Relaxed structures from a DFT study of perovskite SrHfO3 with 1 Y for Hf and 1 F for O in 8 formula units; lowest arrangement found, stress-free

They can include metastable forms, forms that only their symmetry keeps from distorting, and reference structures, such as a clean host or a free molecule. Many lattices were held, and may come from another functional. Learned potentials proposed many of the starting structures, and made any amorphous part.

A crystal, started in the perovskite structure (1 F, 7 Hf, 23 O, 8 Sr and 1 Y atoms), loosely relaxed in PBEsol with the lattice free:
40
Lattice="8.1872 -0.0433 0.0035 -0.0433 8.1938 0.0034 0.0035 0.0034 8.1763" pbc="T T T"
Sr 8.053 0.071 0.029
O 1.913 1.563 0.009
O 6.475 2.202 0.021
O 5.874 5.775 0.019
Sr 4.081 0.148 0.072
Sr 3.951 4.193 0.06
Sr 8.017 4.225 0.069
O 2.523 6.44 0.088
O 1.801 4.077 1.707
O -0.012 6.409 1.683
O 5.891 -0.031 1.812
O 4.114 2.303 1.79
Hf 2.068 2.032 2.072
Hf 6.162 2.019 2.064
Hf 2.046 6.144 2.056
Hf 6.141 6.109 2.054
O 0.02 1.783 2.328
O 6.427 4.062 2.326
O 2.349 0.003 2.446
O 4.105 5.849 2.413
O 1.563 5.909 4.03
O 5.842 1.82 4.105
O 2.225 2.452 4.127
Sr 0.067 3.972 4.056
Sr 4.267 3.969 4.089
O 6.411 6.44 4.084
Sr 4.282 7.974 4.054
Sr 0.107 8.078 4.074
F 2.468 0.078 5.702
O 4.162 5.809 5.727
O 0.034 1.664 5.896
O 6.502 4.056 5.887
Hf 6.16 2.012 6.149
Hf 6.14 6.118 6.148
Hf 2.037 2.154 6.19
Y 2.031 6.084 6.162
O 5.793 -0.018 6.4
O 4.098 2.352 6.424
O 8.113 6.539 6.487
O 1.669 4.021 6.612

A crystal, started in the perovskite structure (1 F, 7 Hf, 23 O, 8 Sr and 1 Y atoms), relaxed in PBEsol with the lattice free:
40
Lattice="8.1871 0.0048 -0.0393 0.0048 8.1819 0.0055 -0.0393 0.0055 8.19" pbc="T T T"
O 6.375 2.339 -0.026
O 6.432 5.847 -0.02
O 1.744 6.596 0.066
Sr 3.943 8.172 0.128
Sr 8.068 8.185 0.157
O 5.927 0.004 1.707
O 4.096 5.856 1.719
O 4.085 2.338 1.791
O 1.688 4.075 1.76
Hf 2.037 2.036 2.045
Hf 6.13 2.048 2.023
Hf 2.04 6.139 2.04
Hf 6.13 6.136 2.021
O 8.175 1.749 2.253
O 6.334 4.089 2.345
O 8.168 6.415 2.315
O 2.38 0.01 2.357
Sr 4.185 4.095 3.9
Sr 0.13 4.106 3.968
O 2.355 5.747 4.021
O 5.895 1.749 4.068
O 2.266 2.405 4.107
O 5.836 6.434 4.056
Sr 7.94 8.171 4.079
Sr 4.042 8.173 4.226
F 1.718 0.078 5.6
O 8.094 5.743 5.786
O -0.008 2.403 5.93
O 5.678 4.085 5.933
Hf 6.12 2.044 6.116
Hf 6.115 6.145 6.117
Hf 2.052 2.158 6.174
Y 2.046 6.074 6.16
O 6.576 0.018 6.288
O 4.058 1.634 6.334
O 4.145 6.634 6.401
O 2.33 4.017 6.693
Sr 0.015 4.109 8.056
O 1.779 1.617 8.174
Sr 4.287 4.095 8.157

A crystal, started in the perovskite structure (1 F, 7 Hf, 23 O, 8 Sr and 1 Y atoms), relaxed in r2SCAN+rVV10 with the lattice free:
40
Lattice="8.1963 0.0029 -0.0278 0.003 8.1929 0.0067 -0.0278 0.0067 8.1989" pbc="T T T"
O 6.37 2.318 -0.017
O 6.436 5.876 -0.01
Sr 8.074 0.005 0.147
O 1.748 6.598 0.074
Sr 3.964 8.184 0.131
O 5.945 0.003 1.747
O 4.102 5.888 1.73
O 4.091 2.318 1.809
O 1.721 4.081 1.759
Hf 6.139 2.05 2.034
Hf 2.044 6.147 2.046
Hf 6.138 6.144 2.034
Hf 2.041 2.039 2.05
O 8.186 1.774 2.256
O 6.334 4.094 2.327
O 8.179 6.399 2.327
O 2.353 0.011 2.372
Sr 4.191 4.098 3.928
Sr 0.116 4.108 3.978
O 2.359 5.766 4.026
O 5.916 1.776 4.08
O 2.263 2.398 4.115
O 5.848 6.416 4.07
Sr 7.977 8.182 4.086
Sr 4.055 8.183 4.221
F 1.731 0.082 5.626
O 8.108 5.765 5.806
O 0 2.393 5.947
O 5.709 4.089 5.96
Hf 6.134 2.045 6.131
Hf 6.129 6.154 6.132
Hf 2.062 2.158 6.183
Y 2.055 6.085 6.171
O 6.578 0.017 6.292
O 4.07 1.642 6.334
O 4.161 6.631 6.414
O 2.342 4.018 6.686
Sr 0.018 4.115 8.082
O 1.803 1.626 8.186
Sr 4.285 4.103 8.182

A crystal, started in the perovskite structure (1 F, 7 Hf, 23 O, 8 Sr and 1 Y atoms), relaxed in LDA with the lattice free:
40
Lattice="8.1175 0.0039 -0.0427 0.0039 8.1061 0.0063 -0.0427 0.0063 8.1202" pbc="T T T"
O 6.338 2.33 -0.028
O 6.386 5.78 -0.022
O 1.718 6.546 0.064
Sr 3.896 8.097 0.135
Sr 7.988 8.109 0.165
O 5.867 0.004 1.674
O 1.655 4.038 1.743
O 4.058 5.789 1.693
O 4.049 2.328 1.758
Hf 2.018 2.017 2.026
Hf 6.077 2.028 2.004
Hf 2.021 6.081 2.022
Hf 6.075 6.079 2.003
O 8.104 1.72 2.247
O 2.374 0.008 2.338
O 6.285 4.051 2.34
O 8.098 6.366 2.301
Sr 0.139 4.065 3.926
Sr 4.155 4.056 3.855
O 5.826 1.72 4.031
O 2.343 5.685 3.987
O 5.773 6.388 4.02
O 2.26 2.388 4.071
Sr 7.865 8.094 4.053
Sr 3.992 8.098 4.203
F 1.708 0.078 5.532
O 8.023 5.684 5.719
O -0.01 2.386 5.862
O 5.614 4.047 5.874
Hf 6.065 2.025 6.062
Hf 2.032 2.135 6.121
Y 2.025 6.022 6.107
Hf 6.058 6.089 6.062
O 6.531 0.017 6.238
O 4.021 1.611 6.294
O 4.106 6.587 6.355
O 2.304 3.981 6.653
Sr 0.019 4.072 7.975
O 1.745 1.592 8.103
Sr 4.257 4.058 8.077
